Relaxed structures: Hf2ZrN

Films of Hf2ZrN with (100) faces were cut to different thicknesses. Each has the bulk's composition, and bare surfaces. Indices refer to the conventional cell of the ordered crystal (Cmmm). The in-plane lattice was held at the bulk's, and all atoms relaxed.

The (100) surface of Hf2ZrN (Cmmm), 4.8 Å film, relaxed in r2SCAN:
8
Lattice="9.0823 0 0 0 3.1996 0 0 0 15.3925" pbc="T T F"
N 4.541 1.6 6.274
Hf 3.051 0 6.444
Hf 6.031 0 6.444
Zr 0 1.6 6.72
Zr 4.541 1.6 8.673
Hf 1.49 0 8.949
Hf 7.592 0 8.949
N 0 1.6 9.118

The (100) surface of Hf2ZrN (Cmmm), 4.8 Å film, relaxed in PBEsol:
8
Lattice="9.0419 0 0 0 3.1816 0 0 0 15.3925" pbc="T T F"
N 4.521 1.591 6.268
Hf 3.043 0 6.452
Hf 5.999 0 6.452
Zr 0 1.591 6.76
Zr 4.521 1.591 8.633
Hf 1.478 0 8.94
Hf 7.564 0 8.94
N 0 1.591 9.125

The (100) surface of Hf2ZrN (Cmmm), 4.8 Å film, relaxed in r2SCAN+SOC:
8
Lattice="9.0714 0 0 0 3.197 0 0 0 15.3925" pbc="T T F"
N 4.536 1.599 6.272
Hf 3.046 0 6.441
Hf 6.025 0 6.441
Zr 0 1.599 6.722
Zr 4.536 1.599 8.67
Hf 1.49 0 8.951
Hf 7.582 0 8.951
N 0 1.599 9.121

The (100) surface of Hf2ZrN (Cmmm), 7.2 Å film, relaxed in r2SCAN:
12
Lattice="9.0823 0 0 0 3.1996 0 0 0 17.7851" pbc="T T F"
N 4.541 1.6 6.31
Hf 3.058 0 6.442
Hf 6.024 0 6.442
Zr 0 1.6 6.616
Hf 1.509 0 8.893
Hf 7.573 0 8.893
N 0 1.6 8.893
Zr 4.541 1.6 8.893
Zr 0 1.6 11.169
Hf 3.058 0 11.343
Hf 6.024 0 11.343
N 4.541 1.6 11.475

The (100) surface of Hf2ZrN (Cmmm), 7.2 Å film, relaxed in PBEsol:
12
Lattice="9.0419 0 0 0 3.1816 0 0 0 17.7851" pbc="T T F"
N 4.521 1.591 6.356
Hf 3.044 0 6.473
Hf 5.997 0 6.473
Zr 0 1.591 6.653
Hf 1.5 0 8.893
Hf 7.542 0 8.893
N 0 1.591 8.893
Zr 4.521 1.591 8.893
Zr 0 1.591 11.132
Hf 3.044 0 11.312
Hf 5.997 0 11.312
N 4.521 1.591 11.429

The (100) surface of Hf2ZrN (Cmmm), 7.2 Å film, relaxed in r2SCAN+SOC:
12
Lattice="9.0714 0 0 0 3.197 0 0 0 17.7851" pbc="T T F"
N 4.536 1.599 6.309
Hf 3.054 0 6.44
Hf 6.018 0 6.44
Zr 0 1.599 6.615
Hf 1.507 0 8.893
Hf 7.565 0 8.893
N 0 1.599 8.893
Zr 4.536 1.599 8.893
Zr 0 1.599 11.17
Hf 3.054 0 11.345
Hf 6.018 0 11.345
N 4.536 1.599 11.476

The (100) surface of Hf2ZrN (Cmmm), 9.6 Å film, relaxed in r2SCAN:
16
Lattice="9.0823 0 0 0 3.1996 0 0 0 20.1776" pbc="T T F"
N 4.541 1.6 6.292
Hf 3.059 0 6.432
Hf 6.023 0 6.432
Zr 0 1.6 6.602
Zr 4.541 1.6 8.847
Hf 1.477 0 8.884
Hf 7.605 0 8.884
N 0 1.6 8.919
Hf 3.064 0 11.293
Hf 6.018 0 11.293
Zr 0 1.6 11.331
N 4.541 1.6 11.259
Zr 4.541 1.6 13.575
Hf 1.482 0 13.746
Hf 7.6 0 13.746
N 0 1.6 13.886

The (100) surface of Hf2ZrN (Cmmm), 9.6 Å film, relaxed in PBEsol:
16
Lattice="9.0419 0 0 0 3.1816 0 0 0 20.1776" pbc="T T F"
N 4.521 1.591 6.337
Hf 3.047 0 6.475
Hf 5.995 0 6.475
Zr 0 1.591 6.671
Hf 1.473 0 8.905
Hf 7.569 0 8.905
Zr 4.521 1.591 8.86
N 0 1.591 8.954
N 4.521 1.591 11.223
Hf 3.048 0 11.272
Hf 5.994 0 11.272
Zr 0 1.591 11.317
Zr 4.521 1.591 13.506
Hf 1.474 0 13.703
Hf 7.568 0 13.703
N 0 1.591 13.84

The (100) surface of Hf2ZrN (Cmmm), 9.6 Å film, relaxed in r2SCAN+SOC:
16
Lattice="9.0714 0 0 0 3.197 0 0 0 20.1776" pbc="T T F"
N 4.536 1.599 6.291
Hf 3.055 0 6.43
Hf 6.017 0 6.43
Zr 0 1.599 6.601
Zr 4.536 1.599 8.847
Hf 1.476 0 8.884
Hf 7.595 0 8.884
N 0 1.599 8.918
Hf 3.059 0 11.294
Hf 6.012 0 11.294
Zr 0 1.599 11.33
N 4.536 1.599 11.26
Zr 4.536 1.599 13.576
Hf 1.481 0 13.748
Hf 7.59 0 13.748
N 0 1.599 13.887
